Relaxed surfaces of Ga2Cu2Li4S3Se5Cs4 (P1)

Miller indices refer to the conventional cell with roughly a = 5.9 Å, b = 11.8 Å, c = 9.7 Å, alpha = 127.2°, beta = 107.6°, gamma = 90.0°. A slab's termination, or an adsorbate's site, needn't be the most stable one. Unless it was free, the lattice is the bulk crystal's, which may come from another functional.

A (001) slab (8 Cs, 4 Cu, 4 Ga, 8 Li, 6 S and 10 Se atoms), relaxed in r2SCAN with the first 12 atoms held:
40
Lattice="5.9014 0 0 -0.0025 11.8135 0 0 0 30.7682" pbc="T T F"
S 4.518 1.414 13.084
S 1.57 4.553 13.075
Se 4.28 7.408 13.167
Se 1.317 10.382 13.205
Cs 1.356 7.425 15.349
Cs 1.512 1.536 15.397
Cs 4.457 4.412 15.371
Cs 4.307 10.356 15.39
Se 4.498 1.49 17.587
Se 1.528 4.455 17.624
Se 4.281 7.356 17.611
S 1.321 10.475 17.727
Cs 1.568 10.263 8.585
Cs 1.319 4.385 8.663
Se 1.358 1.41 10.423
Se 1.578 7.356 10.399
Se 4.515 10.302 10.452
S 4.291 4.524 10.558
Li 2.96 0.005 11.834
Ga 5.828 0.036 11.803
Li 2.978 2.897 11.824
Ga 2.949 5.904 11.799
Li 5.863 5.944 11.799
Cu 0.031 8.671 11.788
Cu 2.857 9.04 11.846
Li 5.846 3.059 11.851
Cu 2.955 2.833 18.942
Li 2.884 0.043 18.98
Ga 5.881 0.012 18.987
Cu 5.758 3.198 18.996
Ga 2.857 5.949 19.004
Li 5.886 5.914 19.032
Li 0.008 8.881 18.974
Li 2.864 9.046 19.001
S 4.487 10.496 20.236
Se 1.292 1.557 20.343
S 1.548 7.369 20.25
Se 4.238 4.52 20.415
Cs 4.51 7.598 22.066
Cs 4.244 1.529 22.163

A (001) slab (8 Cs, 4 Cu, 4 Ga, 8 Li, 6 S and 10 Se atoms), relaxed in r2SCAN with the first 16 atoms held:
40
Lattice="5.9014 0 0 -0.0025 11.8135 0 0 0 28.5518" pbc="T T F"
Cs 1.356 7.425 13.133
Cs 1.512 1.536 13.181
Cs 4.457 4.412 13.154
Cs 4.307 10.356 13.174
Se 4.498 1.49 15.371
Se 1.528 4.455 15.407
Se 4.281 7.356 15.395
S 1.321 10.475 15.511
Li 2.905 0.047 16.765
Ga 5.859 0.009 16.765
Cu 2.938 2.808 16.755
Cu 5.787 3.173 16.771
Li 5.866 5.929 16.806
Ga 2.869 5.963 16.78
Li 5.886 8.854 16.791
Li 2.886 9.015 16.794
Se 1.305 1.451 8.44
Se 1.619 7.451 8.578
Se 4.545 10.261 8.613
S 4.257 4.51 8.657
Li 2.907 0.05 9.694
Li 2.908 2.896 9.749
Li 5.846 5.889 9.672
Ga 5.818 0.153 9.762
Li 5.825 3.086 9.754
Ga 2.883 5.791 9.785
Cu 0.016 8.714 9.827
Cu 2.909 9.036 9.853
S 4.463 1.398 11.176
S 1.508 4.552 11.183
Se 4.285 7.412 11.187
Se 1.324 10.385 11.197
S 1.534 7.347 18.13
S 4.491 10.473 18.116
Se 1.324 1.506 18.204
Se 4.26 4.499 18.237
Cs 4.438 7.507 20.112
Cs 1.489 10.324 20.128
Cs 4.307 1.509 20.165
Cs 1.345 4.476 20.188

A (010) slab (8 Cs, 4 Cu, 4 Ga, 8 Li, 6 S and 10 Se atoms), relaxed in r2SCAN with the first 20 atoms held:
40
Lattice="5.9014 0 0 -2.9243 9.2851 0 0 0 33.7976" pbc="T T F"
Cs 1.385 0.035 12.799
S 1.594 3.638 13.558
Li 0.04 5.57 13.931
Li 2.941 5.67 14.057
S 1.376 7.588 14.373
Cs 4.489 1.927 15.119
S -1.354 5.636 15.979
Ga 0.01 7.473 16.21
Li 2.957 7.496 16.239
Se 1.574 0.204 16.472
Cs 1.533 3.771 17.326
Se 1.356 7.374 18.246
Cu -2.91 9.254 18.368
Cu 2.863 0.188 18.66
Se 4.505 2.055 18.788
Cs -1.568 5.697 19.642
Se -1.607 9.23 20.57
Ga -0.056 1.95 20.824
Li 2.942 1.909 20.815
Se 1.356 3.904 21.023
Cs -1.428 5.442 8.263
Se -1.651 9.102 8.913
Se 1.554 3.88 9.637
Cu 2.666 1.441 9.762
Cu 0.199 1.706 9.818
Cs 1.39 7.613 10.47
Se 4.322 1.815 11.394
Li 0.026 3.794 11.662
Ga 2.898 3.816 11.671
Se -1.579 5.748 11.89
Cs 1.336 7.635 21.91
S 4.519 1.806 22.675
Li 2.983 3.652 23.064
Li -0.053 3.782 23.205
S -1.559 5.761 23.581
Cs 1.478 0.274 24.597
Ga 2.593 5.737 24.923
S 1.528 3.815 25.064
Li -0.041 5.633 25.476
Se 1.566 7.575 25.773

A (01-1) slab (8 Cs, 4 Cu, 4 Ga, 8 Li, 6 S and 10 Se atoms), relaxed in r2SCAN with the first 20 atoms held:
40
Lattice="5.9014 0 0 2.9217 9.3109 0 0 0 33.7676" pbc="T T F"
Cs 4.336 3.687 12.728
S 4.55 0.105 13.495
Li 5.866 7.523 13.832
Li 2.964 7.418 13.955
Se 7.26 5.388 14.221
Cs 1.536 1.786 15.066
S 4.518 7.425 15.922
Li 2.944 5.568 16.219
Ga 5.848 5.57 16.178
Se 4.508 3.551 16.467
Cs 7.414 9.286 17.301
Se 7.221 5.707 18.194
Cu 2.866 3.786 18.323
Cu 5.918 3.542 18.595
Se 1.576 1.635 18.73
Cs 4.309 7.376 19.604
Se 4.282 3.785 20.463
Li 5.884 1.792 20.731
Ga 2.937 1.768 20.759
S 7.225 9.254 21
Cs 4.463 7.569 8.287
Se 4.219 3.945 8.887
Se 7.45 9.139 9.602
Cu 5.665 2.374 9.716
Cu 3.22 1.987 9.762
Cs 7.285 5.455 10.455
Se 1.398 1.91 11.316
Ga 2.905 9.219 11.627
Li 5.894 9.214 11.598
S 4.287 7.416 11.896
Cs 7.231 5.354 21.822
S 1.575 1.915 22.589
Li 5.882 0.099 22.937
Li 5.872 9.281 23.07
Se 4.332 7.174 23.404
Cs 4.408 3.456 24.548
Ga 2.526 7.285 24.866
S 7.401 9.228 24.982
Li 5.83 7.434 25.471
Se 7.411 5.473 25.777

A (-111) slab (12 Cs, 6 Cu, 6 Ga, 12 Li, 9 S and 15 Se atoms), relaxed in r2SCAN with the first 24 atoms held:
60
Lattice="9.7347 0 0 -4.3633 12.0624 0 0 0 29.3791" pbc="T T F"
S 4.153 1.79 12.453
Li 3.617 4.181 12.558
Li -3.48 10.216 12.565
S 0.32 0.534 12.663
Cs 2.292 11.203 13.137
Cu 5.234 6.199 13.517
S -1.228 9.787 13.46
Li 2.62 0.174 13.563
Se 4.832 8.657 14.018
Cs 1.418 7.335 14.242
Se -2.073 6.042 14.333
Ga 4.45 2.357 14.659
Ga -2.571 8.403 14.713
Se 3.947 4.714 15.045
Cs 0.421 3.459 15.191
Se 6.775 2.088 15.361
Li -0.747 10.484 15.79
Cu 6.36 4.562 15.863
Se 3.01 0.943 15.994
Cs 4.936 11.588 16.241
S 1.562 10.177 16.717
Li 5.389 0.505 16.822
Li -1.708 6.54 16.828
S -2.27 8.921 16.926
S 2.453 5.444 8.205
Li 2.736 7.727 8.323
Cs 4.736 2.88 8.757
Li 1.186 3.696 9.237
S 1.575 1.373 9.266
Se 7.472 0.195 9.718
Se 5.973 9.711 10.049
Cu 3.583 9.92 10.111
Cs -0.386 11.068 10.056
Ga 0.062 0.087 10.37
Ga 2.663 5.973 10.39
Se 1.97 8.33 10.632
Cs -1.438 7.119 10.937
Se 4.993 5.76 11.103
Li 1.852 2.061 11.556
Cu 4.781 8.196 11.6
Se 1.187 4.585 11.698
Cs 7.521 3.069 12.02
Cs 4.078 7.657 17.363
S 0.579 6.146 17.743
Cu 6.83 2.557 17.774
Li 0.03 8.612 17.845
Se 6.608 4.984 18.27
Cs 3.289 3.673 18.478
Se -0.098 2.417 18.697
Ga -0.787 4.769 18.962
Ga 1.854 10.673 19.002
Cu 8.035 0.819 19.243
Se 5.651 1.043 19.327
Cs -2.124 11.742 19.385
Se 4.179 10.556 19.639
Li 0.686 6.909 20.095
Se 0.333 9.336 20.279
Cs 6.828 7.793 20.678
Li -0.978 2.968 20.989
S -0.594 5.234 21.162
